Relaxed surfaces of LaSc18Hf5N24 (P-3m1)

Miller indices refer to the conventional cell with roughly a = 6.4 Å, c = 15.8 Å. A slab's termination, or an adsorbate's site, needn't be the most stable one. Unless it was free, the lattice is the bulk crystal's, which may come from another functional.

A (01-12) slab with Hf8La2N24Sc12 beyond the crystal's formula (Hf28La6N120Sc84), relaxed in r2SCAN:
238
Lattice="12.8314 0 0 0 19.2546 0 0 0 24.777" pbc="T T F"
La 6.416 0.004 7.31
La 0 19.209 7.365
N 1.685 1.722 7.827
N 4.736 1.727 7.831
N 8.095 1.727 7.831
N 11.147 1.722 7.827
N 1.729 17.55 7.844
N 11.102 17.55 7.844
Hf 3.208 3.248 7.927
Hf 9.624 3.248 7.927
N 1.58 4.892 7.896
N 4.833 4.88 7.9
N 7.999 4.88 7.9
N 11.252 4.892 7.896
N 1.611 8.024 7.933
N 4.842 8.003 7.932
N 7.99 8.003 7.932
N 11.22 8.024 7.933
N 4.836 11.193 7.922
N 7.996 11.193 7.922
Sc 3.091 12.797 7.94
Sc 9.74 12.797 7.94
N 4.856 14.371 7.896
N 7.975 14.371 7.896
N 1.764 14.522 7.942
N 11.067 14.522 7.942
Sc 0 15.766 7.917
N 4.768 17.556 7.853
N 8.063 17.556 7.853
Sc 0 3.31 7.969
Sc 6.416 3.304 7.984
Sc 3.211 6.447 8.004
Hf 6.416 6.449 8.043
Sc 9.62 6.447 8.004
Hf 0 6.5 8.026
Hf 3.221 9.609 8.049
Sc 6.416 9.611 8.008
Hf 9.611 9.609 8.049
Sc 0 9.769 7.963
N 1.773 11.052 7.965
N 11.058 11.052 7.965
Hf 6.416 12.792 7.991
Hf 3.217 16.006 7.998
Sc 6.416 15.954 7.966
Hf 9.614 16.006 7.998
Sc 3.216 19.245 7.972
Sc 9.616 19.245 7.972
N 3.205 3.238 9.935
N 9.627 3.238 9.935
Sc 1.563 1.565 10.074
Sc 4.858 1.566 10.086
Sc 7.973 1.566 10.086
Sc 11.268 1.565 10.074
N 0 3.222 10.097
N 6.416 3.218 10.111
N 6.416 6.445 10.13
N 0 6.468 10.114
N 0 9.664 10.128
Sc 1.557 11.274 10.122
Sc 11.274 11.274 10.122
N 3.19 12.816 10.107
N 6.416 12.813 10.075
N 9.641 12.816 10.107
Sc 1.562 14.358 10.095
Sc 4.797 14.409 10.136
Sc 8.034 14.409 10.136
Sc 11.269 14.358 10.095
N 0 15.985 10.054
N 3.224 16.016 10.098
N 6.416 16.017 10.09
N 9.607 16.016 10.098
Sc 1.572 17.625 10.072
Sc 11.26 17.625 10.072
Sc 4.851 17.653 10.094
Sc 7.98 17.653 10.094
N 0 19.217 10.069
N 3.212 19.239 10.061
N 6.416 19.236 10.1
N 9.62 19.239 10.061
Sc 1.598 4.859 10.16
Sc 4.818 4.851 10.176
Sc 8.013 4.851 10.176
Sc 11.234 4.859 10.16
N 3.208 6.442 10.153
N 9.623 6.442 10.153
Sc 4.816 8.033 10.218
Sc 8.015 8.033 10.218
Sc 1.604 8.06 10.192
Sc 11.227 8.06 10.192
N 3.223 9.623 10.154
N 6.416 9.63 10.161
N 9.608 9.623 10.154
Sc 4.8 11.22 10.166
Sc 8.031 11.22 10.166
N 0 12.817 10.321
N 1.502 1.462 12.347
N 11.329 1.462 12.347
Hf 3.208 16.016 12.347
Hf 9.623 16.016 12.347
N 1.619 17.591 12.328
N 4.798 17.591 12.342
N 8.033 17.591 12.342
N 11.213 17.591 12.328
Hf 0 19.199 12.325
Sc 3.209 19.198 12.343
Sc 9.622 19.198 12.343
N 4.913 1.461 12.36
N 7.918 1.461 12.36
Sc 0 3.207 12.377
La 3.208 3.207 12.389
Sc 6.416 3.206 12.4
La 9.624 3.207 12.389
N 1.502 4.952 12.417
N 4.913 4.952 12.43
N 7.918 4.952 12.43
N 11.329 4.952 12.417
Hf 0 6.47 12.418
Sc 3.207 6.47 12.434
Sc 9.625 6.47 12.434
N 1.618 8.077 12.435
N 4.797 8.077 12.449
N 8.034 8.077 12.449
N 11.214 8.077 12.435
Sc 0 9.658 12.419
Hf 3.208 9.651 12.43
Sc 6.416 9.658 12.426
Hf 9.624 9.651 12.43
N 1.61 11.24 12.418
N 4.806 11.24 12.398
N 8.025 11.24 12.398
N 11.222 11.24 12.418
Hf 0 12.836 12.413
Sc 3.208 12.834 12.389
Hf 6.416 12.832 12.365
Sc 9.624 12.834 12.389
N 1.61 14.428 12.379
N 4.806 14.427 12.359
N 8.025 14.427 12.359
N 11.222 14.428 12.379
Sc 0 16.01 12.351
Sc 6.416 16.01 12.358
Hf 6.416 19.198 12.359
Hf 6.416 6.469 12.452
N 6.416 12.851 14.456
Sc 1.597 1.563 14.601
Sc 4.818 1.555 14.617
Sc 8.013 1.555 14.617
Sc 11.234 1.563 14.601
Sc 1.618 11.259 14.641
Sc 11.213 11.259 14.641
Sc 1.616 14.448 14.611
Sc 11.216 14.448 14.611
N 0 16.038 14.616
N 3.193 16.044 14.623
N 6.416 16.004 14.649
N 9.639 16.044 14.623
Sc 1.6 17.634 14.559
Sc 4.811 17.607 14.585
Sc 8.02 17.607 14.585
Sc 11.232 17.634 14.559
N 0 19.223 14.647
N 3.207 19.226 14.624
N 9.624 19.226 14.624
N 0 3.196 14.666
N 6.416 3.191 14.68
Sc 1.557 4.847 14.691
Sc 4.853 4.848 14.703
Sc 7.979 4.848 14.703
Sc 11.274 4.847 14.691
N 0 6.432 14.677
N 3.204 6.429 14.716
N 9.628 6.429 14.716
N 6.416 6.451 14.708
Sc 1.564 8.014 14.683
Sc 4.844 8.043 14.705
Sc 7.987 8.043 14.705
Sc 11.267 8.014 14.683
N 0 9.651 14.687
N 3.192 9.652 14.679
N 6.416 9.683 14.723
N 9.64 9.652 14.679
Sc 4.854 11.309 14.682
Sc 7.978 11.309 14.682
N 0 12.855 14.702
N 3.225 12.852 14.67
N 9.606 12.852 14.67
Sc 4.859 14.394 14.655
Sc 7.973 14.394 14.655
N 6.416 19.2 14.663
N 3.211 3.175 14.842
N 9.62 3.175 14.842
Hf 3.195 16.058 16.728
Hf 9.637 16.058 16.728
Hf 0 19.219 16.734
Sc 0 3.109 16.793
Sc 6.416 3.103 16.808
Hf 3.208 3.166 16.85
Hf 9.623 3.166 16.85
Sc 3.2 6.423 16.805
Sc 9.631 6.423 16.805
Sc 0 9.714 16.811
Hf 3.198 9.662 16.779
Hf 9.633 9.662 16.779
N 4.651 11.146 16.835
N 8.18 11.146 16.835
Hf 0 12.876 16.786
Sc 3.324 12.871 16.837
Sc 9.507 12.871 16.837
N 4.642 14.615 16.812
N 8.189 14.615 16.812
Sc 6.416 15.898 16.814
Sc 0 16.057 16.769
N 4.804 17.644 16.844
N 8.027 17.644 16.844
N 1.574 17.665 16.845
N 11.257 17.665 16.845
Sc 3.204 19.221 16.773
Hf 6.416 19.168 16.751
Sc 9.627 19.221 16.773
N 1.583 1.533 16.877
N 4.836 1.521 16.881
N 7.995 1.521 16.881
N 11.248 1.533 16.877
N 1.68 4.686 16.946
N 4.731 4.691 16.95
N 8.1 4.691 16.95
N 11.152 4.686 16.946
N 1.647 8.112 16.924
N 4.687 8.117 16.933
N 8.145 8.117 16.933
N 11.184 8.112 16.924
Sc 6.416 9.902 16.86
N 1.56 11.297 16.881
N 11.272 11.297 16.881
N 1.58 14.475 16.855
N 11.251 14.475 16.855
La 6.416 6.459 17.412
La 0 6.41 17.467
